Relaxed structures: I41/amd ScPO4(100) on F-43m InP(110)

2 cells of ScPO4(100) on 3 of InP(110), with [001] along [001]; the film is strained by +1.5% and −4.9% in the plane and +0.5% along its normal. The learned potential PET-MAD placed the film on the substrate, for up to three pairs of terminations. DFT then relaxed up to 6 Å on each side of the interface, with the rest of the substrate held and the rest of the film rigid, and the same atoms of each slab alone.

The interface (33 In, 96 O, 57 P and 24 Sc atoms), relaxed in r2SCAN+rVV10:
210
Lattice="0 5.886 0 -12.4861 0 0 0 0 56" pbc="T T F"
P -10.407 4.235 7.211
P -6.245 4.235 7.211
P -2.083 4.235 7.211
In -8.327 5.468 7.872
In -4.165 5.468 7.872
In -0.003 5.468 7.872
In -10.403 2.93 9.431
In -6.24 2.93 9.431
In -2.079 2.93 9.431
P -12.484 1.466 9.531
P -8.322 1.466 9.531
P -4.16 1.466 9.531
P -10.404 4.383 11.565
P -6.242 4.383 11.565
P -2.08 4.383 11.565
In -12.484 5.865 11.625
In -8.322 5.865 11.625
In -4.16 5.865 11.625
P -8.324 1.472 13.671
P -4.162 1.472 13.671
P 0 1.472 13.671
In -10.405 2.943 13.671
In -6.243 2.943 13.671
In -2.081 2.943 13.671
In -8.324 0 15.752
In -4.162 0 15.752
In 0 0 15.752
P -10.405 4.415 15.752
P -6.243 4.415 15.752
P -2.081 4.415 15.752
P -8.324 1.472 17.833
P -4.162 1.472 17.833
P 0 1.472 17.833
In -10.405 2.943 17.833
In -6.243 2.943 17.833
In -2.081 2.943 17.833
In -8.324 0 19.914
In -4.162 0 19.914
In 0 0 19.914
P -10.405 4.415 19.914
P -6.243 4.415 19.914
P -2.081 4.415 19.914
P -8.324 1.472 21.995
P -4.162 1.472 21.995
P 0 1.472 21.995
In -10.405 2.943 21.995
In -6.243 2.943 21.995
In -2.081 2.943 21.995
P -10.404 4.392 24.098
P -6.242 4.393 24.098
P -2.081 4.402 24.089
In -12.482 5.868 24.055
In -8.324 5.866 24.055
In -4.165 5.868 24.054
P -8.323 1.493 26.109
P -4.152 1.495 26.115
P -0.008 1.497 26.114
In -10.409 2.942 26.223
In -6.237 2.942 26.222
In -2.079 2.96 26.208
In -12.481 5.716 27.978
In -8.321 5.73 27.996
In -4.165 5.706 27.972
P -10.409 4.295 28.35
P -6.239 4.286 28.354
P -2.077 4.285 28.355
O -11.448 0.768 29.903
O -5.123 0.762 29.909
O -8.284 1.116 29.915
O -2.038 1.252 29.925
O -4.035 2.785 31.04
O -0.045 2.787 31.045
P -2.04 0.311 31.113
P -11.418 1.723 31.086
P -5.148 1.72 31.091
O -10.228 2.695 31.14
Sc -2.04 3.218 31.053
Sc -11.396 4.677 31.145
O -3.196 5.17 31.141
O -0.885 5.169 31.134
P -8.282 0.27 31.183
O -6.337 2.691 31.151
Sc -8.282 3.204 31.242
Sc -5.169 4.675 31.155
O -9.428 5.136 31.241
O -7.133 5.142 31.257
O -11.438 0.79 32.309
O -5.117 0.79 32.314
O -8.289 1.27 32.341
O -2.041 1.254 32.329
O -2.037 3.699 33.216
O -11.4 4.189 33.226
O -5.164 4.188 33.227
O -8.281 3.685 33.255
Sc -11.414 0.306 34.414
Sc -5.148 0.306 34.417
Sc -2.038 1.712 34.408
O -10.245 2.234 34.428
O -6.317 2.226 34.424
O -4.004 2.235 34.43
O -0.07 2.228 34.423
P -11.405 3.239 34.423
P -5.162 3.238 34.425
P -2.036 4.649 34.411
P -8.279 4.663 34.433
O -9.44 5.661 34.422
O -7.124 5.669 34.417
O -3.196 5.657 34.421
O -0.883 5.665 34.416
Sc -8.282 1.711 34.454
O -8.269 3.709 35.618
O -2.026 3.709 35.618
O -11.415 4.189 35.618
O -5.172 4.189 35.618
O -11.389 0.765 36.529
O -5.146 0.765 36.529
O -8.298 1.246 36.53
O -2.055 1.246 36.53
P -8.281 0.294 37.723
P -2.038 0.294 37.723
P -11.405 1.717 37.722
P -5.162 1.717 37.722
O -10.256 2.729 37.724
O -6.323 2.718 37.722
O -4.013 2.729 37.724
O -0.08 2.718 37.722
Sc -8.286 3.239 37.723
Sc -2.043 3.239 37.723
Sc -11.402 4.655 37.724
Sc -5.159 4.655 37.724
O -9.43 5.167 37.724
O -7.12 5.179 37.722
O -3.187 5.167 37.724
O -0.877 5.179 37.722
O -11.39 0.766 38.916
O -5.147 0.766 38.916
O -8.293 1.246 38.916
O -2.05 1.246 38.916
O -8.267 3.708 39.827
O -2.024 3.708 39.827
O -11.419 4.189 39.828
O -5.176 4.189 39.828
Sc -11.408 0.296 41.021
Sc -5.165 0.296 41.021
Sc -8.28 1.712 41.022
Sc -2.037 1.712 41.022
O -10.242 2.236 41.02
O -6.309 2.224 41.022
O -3.998 2.236 41.02
O -0.065 2.224 41.022
P -11.402 3.237 41.021
P -5.159 3.237 41.021
P -8.284 4.66 41.02
P -2.041 4.66 41.02
O -9.444 5.661 41.019
O -7.134 5.672 41.021
O -3.201 5.661 41.019
O -0.891 5.672 41.021
O -8.269 3.709 42.213
O -2.026 3.709 42.213
O -11.415 4.189 42.214
O -5.172 4.189 42.214
O -11.389 0.765 43.125
O -5.146 0.765 43.125
O -8.298 1.246 43.125
O -2.055 1.246 43.125
P -8.285 0.299 44.315
P -2.042 0.299 44.315
P -11.402 1.712 44.314
P -5.158 1.712 44.314
O -10.247 2.718 44.321
O -6.32 2.71 44.311
O -4.004 2.718 44.321
O -0.077 2.71 44.311
Sc -8.282 3.265 44.335
Sc -2.039 3.265 44.335
Sc -11.404 4.63 44.335
Sc -5.161 4.63 44.335
O -9.44 5.179 44.322
O -7.123 5.187 44.311
O -3.197 5.179 44.322
O -0.88 5.187 44.311
O -11.404 0.757 45.51
O -5.161 0.757 45.51
O -8.282 1.255 45.51
O -2.039 1.255 45.51
O -8.276 3.776 46.411
O -2.033 3.776 46.411
O -11.409 4.118 46.412
O -5.166 4.118 46.412
Sc -11.403 0.198 47.526
Sc -5.16 0.198 47.526
Sc -8.281 1.805 47.528
Sc -2.038 1.805 47.528
O -10.264 2.186 47.715
O -6.297 2.182 47.723
O -4.021 2.186 47.715
O -0.054 2.182 47.723
P -11.403 3.239 47.704
P -5.16 3.239 47.704
P -8.281 4.655 47.702
P -2.038 4.655 47.702
O -9.419 5.711 47.715
O -7.145 5.713 47.721
O -3.176 5.711 47.715
O -0.902 5.713 47.721
O -8.284 3.629 48.795
O -2.041 3.629 48.795
O -11.403 4.266 48.795
O -5.16 4.266 48.795

The strained slab of I41/amd ScPO4(100) alone (96 O, 24 P and 24 Sc atoms), relaxed in r2SCAN+rVV10:
144
Lattice="0 5.886 0 -12.4861 0 0 0 0 32" pbc="T T F"
O -11.402 0.686 6.571
O -5.159 0.686 6.571
O -8.279 1.316 6.571
O -2.037 1.316 6.571
P -8.28 0.293 7.669
P -2.037 0.293 7.669
P -11.401 1.709 7.668
P -5.158 1.709 7.669
O -10.265 2.766 7.655
O -6.296 2.765 7.657
O -4.021 2.766 7.655
O -0.053 2.765 7.657
O -9.417 5.122 7.655
O -7.142 5.124 7.658
O -3.174 5.122 7.655
O -0.899 5.124 7.658
Sc -8.28 3.141 7.834
Sc -2.037 3.141 7.834
Sc -11.401 4.747 7.834
Sc -5.158 4.747 7.834
O -11.399 0.829 8.958
O -5.156 0.829 8.958
O -8.282 1.173 8.958
O -2.04 1.173 8.958
O -8.278 3.693 9.86
O -2.035 3.693 9.86
O -11.403 4.196 9.86
O -5.16 4.196 9.86
Sc -11.401 0.316 11.044
Sc -5.158 0.316 11.044
Sc -8.28 1.686 11.044
Sc -2.038 1.686 11.044
O -10.241 2.238 11.056
O -6.318 2.231 11.052
O -3.998 2.238 11.056
O -0.075 2.231 11.052
P -11.404 3.237 11.055
P -5.161 3.237 11.056
P -8.278 4.652 11.055
P -2.035 4.652 11.055
O -9.441 5.651 11.056
O -7.121 5.659 11.051
O -3.198 5.651 11.056
O -0.878 5.659 11.051
O -8.268 3.705 12.247
O -2.025 3.705 12.247
O -11.414 4.185 12.247
O -5.17 4.185 12.247
O -11.387 0.761 13.158
O -5.144 0.761 13.158
O -8.297 1.242 13.159
O -2.054 1.242 13.159
P -8.28 0.29 14.352
P -2.037 0.29 14.352
P -11.404 1.712 14.351
P -5.161 1.712 14.351
O -10.255 2.725 14.352
O -6.322 2.714 14.351
O -4.011 2.725 14.352
O -0.079 2.714 14.351
Sc -8.285 3.235 14.352
Sc -2.042 3.235 14.352
Sc -11.4 4.651 14.353
Sc -5.157 4.651 14.353
O -9.429 5.163 14.353
O -7.119 5.175 14.351
O -3.186 5.163 14.353
O -0.876 5.175 14.351
O -11.389 0.762 15.544
O -5.146 0.762 15.544
O -8.292 1.242 15.545
O -2.049 1.242 15.545
O -8.266 3.704 16.456
O -2.023 3.704 16.456
O -11.418 4.185 16.456
O -5.175 4.185 16.456
Sc -11.407 0.292 17.649
Sc -5.164 0.292 17.649
O -10.24 2.232 17.648
O -3.997 2.232 17.648
P -11.401 3.233 17.649
P -5.158 3.233 17.649
P -8.282 4.656 17.648
P -2.039 4.656 17.648
O -9.443 5.657 17.648
O -7.133 5.668 17.65
O -3.2 5.657 17.648
O -0.89 5.668 17.65
Sc -8.279 1.708 17.65
Sc -2.036 1.708 17.65
O -6.307 2.22 17.65
O -0.064 2.22 17.65
O -8.268 3.705 18.842
O -2.025 3.705 18.842
O -11.414 4.185 18.842
O -5.17 4.185 18.842
O -11.387 0.761 19.753
O -5.144 0.761 19.753
O -8.297 1.242 19.754
O -2.054 1.242 19.754
P -8.283 0.295 20.943
P -2.04 0.295 20.943
P -11.4 1.708 20.943
P -5.157 1.708 20.943
O -10.245 2.714 20.949
O -6.319 2.706 20.94
O -4.002 2.714 20.949
O -0.076 2.706 20.94
O -7.122 5.183 20.94
O -0.879 5.183 20.94
Sc -8.28 3.261 20.964
Sc -2.037 3.261 20.964
Sc -11.403 4.626 20.963
Sc -5.16 4.626 20.963
O -9.438 5.175 20.95
O -3.195 5.175 20.95
O -11.403 0.753 22.139
O -5.16 0.753 22.139
O -8.281 1.251 22.139
O -2.038 1.251 22.139
O -8.275 3.772 23.04
O -2.032 3.772 23.04
O -11.408 4.114 23.041
O -5.165 4.114 23.041
Sc -11.402 0.193 24.154
Sc -5.159 0.193 24.154
Sc -8.279 1.801 24.156
Sc -2.036 1.801 24.156
O -10.263 2.181 24.344
O -4.02 2.181 24.344
P -11.402 3.235 24.332
P -5.159 3.235 24.332
P -8.28 4.651 24.331
P -2.037 4.651 24.331
O -9.418 5.707 24.343
O -7.143 5.708 24.35
O -3.175 5.707 24.343
O -0.9 5.708 24.35
O -6.296 2.178 24.352
O -0.053 2.178 24.352
O -8.283 3.625 25.423
O -2.039 3.625 25.423
O -11.402 4.262 25.424
O -5.159 4.262 25.424
